Relaxed structures: Ge/Al0.25Ga0.75As on Ge(110)

Each layer is strained to the substrate's lattice, and an alloy is one quasirandom cell.

A superlattice of the two layers (Al8As32Ga24Ge64), relaxed in r2SCAN:
128
Lattice="7.9903 0 0 0 11.3 0 0 0 31.9826" pbc="T T T"
Ge 0 0.026 1.025
Ge 3.995 0.026 1.025
Ge 1.998 4.265 0.966
Ge 5.993 4.265 0.967
Ge 0 5.675 1.025
Ge 3.995 5.675 1.025
Ge 1.998 9.916 0.967
Ge 5.993 9.916 0.965
Ge 0 1.5 2.985
Ge 3.995 1.5 2.985
Ge 1.998 2.913 2.999
Ge 5.993 2.913 3
Ge 0 7.15 2.985
Ge 3.995 7.15 2.985
Ge 1.997 8.564 2.999
Ge 5.993 8.563 2.998
Ge 0 0.077 4.982
Ge 3.995 0.077 4.983
Ge 1.997 4.314 5
Ge 5.992 4.314 5.001
Ge 0 5.727 4.983
Ge 3.995 5.727 4.982
Ge 1.997 9.963 5.001
Ge 5.993 9.963 5
Ge 0 1.488 6.984
Ge 3.995 1.488 6.984
Ge 1.997 2.901 6.998
Ge 5.992 2.901 6.998
Ge 0 7.137 6.984
Ge 3.995 7.138 6.984
Ge 1.997 8.551 6.998
Ge 5.993 8.551 6.998
Ge 0 0.077 8.983
Ge 3.995 0.076 8.984
Ge 1.997 4.313 8.997
Ge 5.992 4.313 8.997
Ge 0 5.726 8.984
Ge 3.995 5.726 8.984
Ge 1.997 9.963 8.997
Ge 5.993 9.963 8.997
Ge 0 1.488 10.979
Ge 3.995 1.488 10.981
Ge 1.997 2.902 10.998
Ge 5.992 2.902 10.997
Ge 0 7.139 10.981
Ge 3.995 7.14 10.98
Ge 1.997 8.553 10.998
Ge 5.993 8.553 10.998
Ge -0.001 0.095 12.984
Ge 3.995 0.088 12.982
Ge 1.998 4.326 12.994
Ge 5.991 4.326 12.993
Ge 0 5.737 12.981
Ge 3.995 5.739 12.979
Ge 1.995 9.978 12.993
Ge 5.994 9.978 12.994
Ge 1.993 2.849 14.948
Ge 5.996 2.85 14.947
Ge 1.998 8.497 14.947
Ge 3.995 1.444 15.012
Ge 7.989 1.436 15.024
Ge 3.995 7.089 15.013
Ge 7.989 7.09 15.014
Ge 5.992 8.498 14.95
As 1.997 4.193 17.005
As 5.993 4.191 17.004
Ga 3.997 5.627 16.957
Ga 7.989 5.627 16.958
As 2.003 9.837 17.006
As 5.988 9.839 17.008
Al 0.002 11.258 16.989
Ga 3.995 11.278 16.957
As 0 1.334 19.007
As 3.995 1.333 19.001
Al 1.999 2.738 18.987
Al 5.992 2.737 18.987
As 0.003 6.981 19.001
As 3.993 6.977 19.003
Al 2.001 8.387 18.989
Ga 5.99 8.382 18.989
As 1.998 4.166 20.974
As 5.992 4.165 20.975
Ga 3.997 5.577 21.001
Ga 7.989 5.578 20.999
As 1.998 9.814 20.977
As 5.993 9.813 20.979
Ga 0 11.227 21.006
Ga 3.996 11.226 20.998
As 3.996 1.343 22.989
As 7.989 1.344 22.996
Ga 1.998 2.758 22.973
Ga 5.993 2.758 22.973
As 0 6.994 22.989
As 3.995 6.992 22.989
Ga 1.999 8.405 22.976
Ga 5.991 8.403 22.977
As 1.998 4.162 24.975
As 5.993 4.162 24.974
Ga 3.997 5.577 24.981
Ga 7.989 5.577 24.98
As 1.996 9.814 24.974
As 5.996 9.815 24.971
Al 0.002 11.227 24.987
Ga 3.996 11.224 24.981
As 0 1.338 26.985
As 3.996 1.339 26.983
Al 1.997 2.745 26.969
Al 5.994 2.745 26.969
As 0.003 6.988 26.982
As 3.994 6.986 26.984
Al 2 8.398 26.966
Ga 5.992 8.395 26.965
As 1.998 4.155 28.96
As 5.992 4.153 28.962
Ga 3.997 5.564 28.98
Ga 7.989 5.564 28.978
As 1.998 9.802 28.962
As 5.993 9.8 28.962
Ga 0 11.211 28.981
Ga 3.996 11.211 28.977
As -0.001 1.371 30.956
As 3.996 1.371 30.954
Ga 1.998 2.804 31.004
Ga 5.993 2.804 31.006
As 0 7.021 30.955
As 3.995 7.022 30.956
Ga 1.998 8.454 31.006
Ga 5.993 8.452 31.005
